Relaxed structures: amorphous Co60B20Ti10Zr10

A learned potential made each cell by melting and quenching, and DFT then relaxed it at 0 K.

A cell of the glass, with its volume free (20 B, 60 Co, 10 Ti and 10 Zr atoms), relaxed in r2SCAN:
100
Lattice="10.4228 0 0 0 10.4228 0 0 0 10.4228" pbc="T T T"
Zr 5.697 0.938 0.033
Co 5.918 5.258 0.032
Co 8.213 0.93 0.195
Co 4.283 7.147 0.455
B 0.594 8.109 0.728
B 5.484 8.852 0.662
Ti 7.359 7.475 0.755
Co 3.748 4.615 0.923
Zr 1.19 0.25 1.144
Co 3.632 2.102 1.056
Co 3.753 9.874 1.093
B 9.945 5.032 1.158
Co 0.306 3.26 1.292
Co 7.923 5.151 1.313
B 9.638 1.616 1.422
B 2.246 3.528 1.419
B 9.468 8.143 1.492
Co 5.833 3.302 1.708
Co 8.205 2.878 1.757
Co 0.091 6.575 2.107
Ti 2.539 7.676 2.142
Zr 8.315 10.03 2.298
B 3.152 0.955 2.545
Co 5.138 8.601 2.602
Zr 5.224 5.886 2.671
Co 1.692 2.311 2.861
Co 0.459 8.812 2.942
Co 5.066 0.651 2.994
Co 4.019 2.967 3.308
Co 9.947 1.584 3.414
Co 7.611 7.115 3.379
Co 2.948 9.554 3.357
Zr 2.255 4.952 3.492
Co 7.291 4.666 3.59
Zr 9.683 4.431 3.658
B 1.165 0.188 3.787
Ti 7.114 2.053 3.799
B 0.636 6.824 3.882
Co 6.613 9.653 4.042
B 5.585 3.787 4.118
Co 3.85 7.298 4.399
B 5.835 7.784 4.364
B 10.061 9.872 4.387
Co 2.779 1.179 4.591
Co 9.493 7.766 4.689
Co 8.477 0.352 5.09
Co 1.078 3.031 5.17
Ti 4.44 9.775 5.243
B 3.126 3.115 5.252
Co 4.225 4.789 5.277
Co 6.127 6.087 5.331
Co 4.997 2.07 5.415
Zr 1.655 8.583 5.522
Co 9.148 2.628 5.58
Co 0.681 5.901 5.615
Co 0.386 0.825 5.711
B 2.692 6.202 5.666
Co 6.672 3.796 5.816
Co 7.352 8.26 5.802
Co 6.458 0.255 6.147
Ti 8.409 5.786 6.058
B 7.352 1.985 6.17
B 10.304 4.204 6.345
Co 9.678 9.246 6.545
B 10.224 7.262 6.724
Ti 4.455 7.279 6.809
Ti 2.629 1.426 6.858
Co 2.128 4.358 6.858
B 6.727 6.782 7.238
Co 4.139 3.474 7.307
Co 0.273 2.537 7.531
Co 4.696 0.252 7.641
Co 2.143 6.583 7.595
Ti 8.374 3.524 7.745
Co 6.239 8.962 7.658
Co 6.101 2.252 7.765
Co 5.999 4.938 7.771
Co 2.861 9.121 7.752
Zr 8.276 0.552 7.996
Co 10.247 5.555 7.951
Ti 8.506 7.82 8.268
Ti 0.793 10.419 8.329
Co 0.54 7.966 8.499
B 4.192 1.909 8.616
Co 3.882 5.415 8.894
Co 7.829 5.626 9.039
Co 5.825 7.114 9.046
B 3.399 7.396 8.998
Co 3.016 0.514 9.402
Zr 2.089 2.998 9.41
Co 4.538 9.06 9.372
Co 10.002 1.957 9.725
Co 4.943 3.385 9.651
Co 9.637 4.246 9.808
Co 7.314 3.255 9.949
Co 7.047 9.292 9.864
Co 2.194 8.656 10.062
Co 9.573 9.302 10.124
Co 9.564 6.737 10.303
Zr 1.631 5.88 10.378

A cell of the glass, with its volume free (20 B, 60 Co, 10 Ti and 10 Zr atoms), relaxed in r2SCAN:
100
Lattice="10.4228 0 0 0 10.4228 0 0 0 10.4228" pbc="T T T"
B 7.308 6.582 0.018
B 3.435 7.476 0.089
Co 0.045 4.112 0.184
Co 9.358 6.295 0.388
Co 2.511 4.122 0.544
Zr 7.533 4.125 0.468
B 1.922 10.286 0.501
Co 5.463 7.338 0.927
Ti 0.959 8.116 0.925
Co 5.104 2.652 1.071
Co 5.135 4.95 1.068
Co 6.645 0.577 1.198
Zr 7.976 8.552 1.296
Co 3.475 8.978 1.428
Co 0.119 0.313 1.463
Co 2.611 1.967 1.502
Co 8.913 2.269 1.482
Co 4.432 0.631 1.844
Co 0.932 5.62 1.842
Co 3.179 6.393 1.804
B 5.654 9.271 1.932
B 8.488 0.424 2.032
B 9.433 4.957 2.017
Co 7.541 6.089 2.216
B 9.704 6.853 2.284
B 5.254 6.134 2.706
Zr 0.599 3.06 2.792
Ti 3.609 4.058 2.765
Co 6.045 4.263 3.119
Co 9.826 9.255 3.079
Ti 6.696 1.907 3.176
Zr 1.923 10.345 3.167
Co 1.03 7.559 3.299
Co 8.365 3.838 3.413
Co 6.093 7.854 3.402
Co 7.283 9.931 3.444
Co 9.46 1.113 3.643
B 2.137 5.797 3.561
Ti 3.524 7.892 3.703
Co 4.846 9.951 3.732
Co 3.698 1.768 3.929
Co 8.634 7.565 3.901
Co 4.281 5.759 4.526
Zr 10.13 5.594 4.565
Co 2.234 3.978 4.74
Ti 6.824 6.057 4.844
B 7.931 0.627 4.904
Co 4.849 3.448 5.008
B 6.85 3.701 4.95
Co 1.533 1.526 5.093
Co 8.296 2.468 5.31
Co 2.185 6.585 5.443
Ti 0.467 8.596 5.463
Co 3.174 10.211 5.558
Ti 5.606 0.599 5.741
Co 5.162 8.257 5.677
Ti 7.667 8.892 5.697
Co 10.027 0.584 5.777
B 2.996 8.289 5.947
Co 3.488 2.285 6.417
Zr 0.159 3.226 6.454
Co 7.928 4.593 6.491
Co 8.927 7.007 6.457
Co 3.16 4.564 6.668
Co 6.264 2.742 6.846
Co 5.428 4.953 6.824
Co 7.841 0.656 6.868
Co 1.066 5.789 7.191
Co 6.557 7.009 7.211
B 8.231 2.569 7.257
B 9.56 5.328 7.377
Co 9.736 9.386 7.411
Co 1.768 8.474 7.471
Co 4.1 9.246 7.516
Zr 1.739 0.745 7.844
Co 4.537 0.969 8.03
Zr 3.781 6.787 8.003
Co 6.441 9.324 8.007
Co 9.61 1.355 8.315
B 6.808 4.25 8.307
B 8.281 10.136 8.54
Co 8.941 3.764 8.585
Co 1.806 4.13 8.629
Ti 10.356 7.201 8.638
Co 8.086 5.952 8.652
B 0.297 2.887 8.892
Zr 4.358 3.517 8.989
Zr 6.843 1.62 9.236
B 6.509 7.603 9.218
Co 5.745 5.74 9.295
Co 8.365 8.339 9.296
Co 2.634 8.982 9.529
Co 0.255 9.687 9.555
Co 1.826 6.201 9.94
B 9.332 2.411 10.011
Ti 5.12 9.433 10.018
Co 3.541 0.963 10.055
B 3.867 5.765 10.244
Co 0.972 1.725 10.334
Co 8.744 0.324 10.395

A cell of the glass, with its volume free (20 B, 60 Co, 10 Ti and 10 Zr atoms), relaxed in r2SCAN:
100
Lattice="10.4199 0 0 0 10.4199 0 0 0 10.4199" pbc="T T T"
Co 1.366 1.851 0.129
Co 2.574 4.108 0.07
Co 10.257 9.808 0.07
Ti 3.068 6.731 0.245
Co 10.406 3.817 0.269
B 1.566 10.226 0.811
B 5.349 5.798 1.002
Zr 9.104 6.279 0.991
Co 0.819 7.895 1.019
Co 5.383 9.435 0.957
B 8.758 3.143 1.145
Co 7.224 1.852 1.334
B 3.345 2.609 1.526
Co 3.005 8.974 1.477
Co 7.224 4.509 1.581
Co 1.181 5.513 1.621
Co 6.914 7.516 1.733
Co 4.864 1.261 1.833
Ti 9.82 1.064 1.877
Co 9.259 8.84 1.987
Co 1.455 3.161 2.163
Co 4.594 7.318 2.198
Co 2.345 0.93 2.252
B 2.193 7.195 2.426
Co 5.489 3.398 2.625
Co 9.855 4.127 2.667
Zr 3.352 4.928 2.724
Ti 7.076 10.078 2.683
Co 8.077 2.869 3.158
Co 0.096 6.688 3.229
Co 4.31 9.832 3.299
Ti 6.169 5.757 3.372
Zr 1.129 9.247 3.385
B 3.31 7.977 3.534
Co 3.484 2.447 3.719
Co 8.176 7.822 3.739
Co 5.984 1.507 3.931
Co 8.466 5.505 4.011
B 2.641 0.554 4.228
B 8.389 1.226 4.224
Co 5.937 8.074 4.398
Co 9.263 9.901 4.442
Zr 0.489 1.986 4.488
B 4.307 0.823 4.749
Co 0.218 4.887 4.758
Co 4.18 6.552 4.84
Co 1.902 6.932 4.8
Co 4.835 4.239 4.854
B 4.573 2.428 5.446
Co 9.982 7.6 5.383
Zr 7.196 3.073 5.576
Zr 3.685 9.136 5.73
Zr 6.933 10.238 5.724
Co 1.04 10.135 5.846
Co 6.296 5.779 5.864
Co 2.791 1.465 6.037
Zr 2.444 4.099 6.026
Co 8.635 5.128 6.286
Ti 7.672 7.56 6.379
B 9.458 9.37 6.413
Co 9.212 1.099 6.483
B 5.318 7.528 6.55
Co 5.028 0.94 6.66
Co 10.129 3.376 6.764
Co 0.51 5.833 6.826
Co 4.247 5.656 7.008
Ti 1.475 7.975 7.211
Co 4.814 3.283 7.343
Co 1.033 1.578 7.514
B 9.456 8.073 7.677
B 8.325 3.269 7.755
Co 6.766 4.668 7.897
Co 6.918 1.831 8.003
Co 3.058 10.267 7.964
B 5.9 6.794 8.121
Co 0.194 9.801 8.076
Co 8.16 9.752 8.061
Co 3.877 7.698 8.189
Ti 5.673 9.408 8.307
B 4.906 1.388 8.53
B 3.353 4.186 8.487
Co 2.175 5.862 8.518
Co 3.004 2.227 8.569
Co 1.129 3.725 8.597
Ti 9.399 5.193 8.638
Co 7.899 7.332 8.808
Co 0.109 7.357 9.212
B 1.457 0.364 9.286
Zr 9.329 1.546 9.268
Co 4.594 5.503 9.316
Co 2.014 8.878 9.595
Co 7.889 3.578 9.791
Co 6.365 0.738 10.019
Co 6.869 5.64 10.012
B 3.972 8.784 9.955
B 0.875 5.596 10.086
Co 5.593 7.553 10.099
Zr 5.221 3.253 10.258
Ti 3.641 0.593 10.355
Ti 7.837 9.109 10.385

A cell of the glass, with its volume free (20 B, 60 Co, 10 Ti and 10 Zr atoms), relaxed in r2SCAN:
100
Lattice="10.4146 0 0 0 10.4146 0 0 0 10.4146" pbc="T T T"
B 5.442 0.38 0.016
Co 6.272 2.367 0.313
Co 1.916 1.006 0.409
Co 3.78 9.682 0.461
Co 10.358 4.479 0.674
Co 6.124 8.521 0.66
Co 1.175 6.535 0.778
B 0.222 2.248 0.908
Zr 8.106 6.656 0.943
Co 2.176 3.388 0.976
Co 3.505 5.836 0.953
Co 8.387 9.67 1.022
B 5.423 6.708 1.194
B 2.491 8.092 1.196
Co 8.44 1.609 1.263
Ti 3.967 1.613 1.419
Co 8.136 4.027 1.438
Co 5.805 4.834 1.379
Co 6.256 0.302 1.788
B 4.007 4.024 1.799
Co 0.07 0.416 1.913
Ti 0.025 8.343 2.073
Co 2.226 9.812 2.317
Co 9.822 3.061 2.689
Co 10.039 5.757 2.666
Ti 1.823 4.754 2.815
Zr 4.514 8.538 2.79
Co 7.476 8.77 2.889
Co 2.1 7.201 2.955
Zr 6.25 2.621 3.083
Co 6.341 6.641 3.055
Ti 8.569 0.702 3.418
Co 3.632 3.047 3.414
Co 4.001 5.73 3.453
Co 7.876 4.748 3.642
Zr 1.436 1.626 3.703
B 6.314 10.178 3.741
Co 4.412 0.635 3.868
B 1.445 8.93 3.968
Co 9.855 9.302 4.315
Zr 8.598 7.161 4.399
B 2.79 9.984 4.415
Co 5.73 4.772 4.582
B 5.21 6.856 4.668
B 2.381 5.954 4.828
Co 8.841 2.619 4.855
B 7.706 9.566 4.907
Zr 10.311 4.692 5.033
Co 0.834 7.231 4.984
Co 3.249 7.939 5.047
Co 5.998 8.565 5.14
Co 6.62 0.933 5.275
Co 2.809 4.021 5.328
Co 4.568 2.461 5.547
Co 6.838 3.205 5.847
Co 2.551 1.32 5.902
Co 1.418 9.611 5.88
Co 4.106 6.004 6.054
Zr 9.462 0.511 6.263
B 10.279 8.416 6.253
Co 8.339 8.433 6.595
Zr 4.228 10.036 6.556
Zr 7.5 5.462 6.652
Ti 0.961 2.863 6.822
Co 1.717 5.441 6.845
B 7.441 1.751 7.027
Co 5.025 4.239 7.103
Co 6.859 10.088 7.113
Co 9.937 6.642 7.194
Co 8.97 3.081 7.443
Co 6.324 7.718 7.389
B 10.178 4.742 7.508
Co 5.466 1.805 7.609
Co 4.139 7.71 7.615
Ti 1.751 7.896 7.709
Co 3.098 3.048 7.798
Co 10.099 9.201 8.167
Ti 1.67 0.537 8.26
B 8.317 7.018 8.313
B 9.979 1.611 8.361
Co 6.856 3.507 8.429
Co 3.676 5.604 8.428
B 3.292 9.387 8.86
Co 5.418 9.324 8.987
Co 8.786 5.141 9.062
Zr 7.617 0.705 9.225
Co 4.029 0.988 9.177
Ti 1.588 5.068 9.25
Ti 5.97 6.339 9.304
Co 7.78 8.546 9.287
Co 0.761 2.824 9.364
Co 10.112 7.173 9.602
B 2.704 2.411 9.651
Ti 4.545 3.816 9.825
Co 8.858 2.947 9.893
Co 3.607 7.571 9.933
Co 10.098 0.596 10.016
Co 1.437 9.035 10.147
B 6.99 4.336 10.228
B 9.715 9.04 10.171
